Relaxed structures from a DFT study of the 180° domain wall on (10-10) in R3c LiTaO3

They can include metastable forms and reference structures, such as a clean host or a free molecule. Learned potentials proposed many of the starting structures, and made any amorphous part.

The unit cell (LiTaO3), relaxed in r2SCAN+rVV10:
{"group": "R3c", "cell": {"a": 5.219, "c": 13.604}, "sites": [["Li", "6a", 0, 0, 0.2051], ["O", "18b", 0.0096, 0.3855, 0.7498], ["Ta", "6a", 0, 0, 0.4857]]}

The unit cell (LiTaO3), relaxed in LDA:
{"group": "R3c", "cell": {"a": 5.176, "c": 13.495}, "sites": [["Li", "6a", 0, 0, 0.2951], ["O", "18b", 0.0511, 0.3439, 0.5838], ["Ta", "6a", 0, 0, 0.0135]]}

The unit cell (LiTaO3), relaxed in HSE06:
{"group": "R3c", "cell": {"a": 5.241, "c": 13.636}, "sites": [["Li", "6a", 0, 0, 0.2045], ["O", "18b", 0.009, 0.3906, 0.7499], ["Ta", "6a", 0, 0, 0.4858]]}

The unit cell (LiTaO3), relaxed in r2SCAN:
{"group": "R3c", "cell": {"a": 5.24, "c": 13.647}, "sites": [["Li", "6a", 0, 0, 0.2048], ["O", "18b", 0.0091, 0.3881, 0.7499], ["Ta", "6a", 0, 0, 0.4856]]}

The unit cell (LiTaO3), relaxed in PBEsol:
{"group": "R3c", "cell": {"a": 5.241, "c": 13.614}, "sites": [["Li", "6a", 0, 0, 0.2948], ["O", "18b", 0.0558, 0.3428, 0.5838], ["Ta", "6a", 0, 0, 0.0139]]}
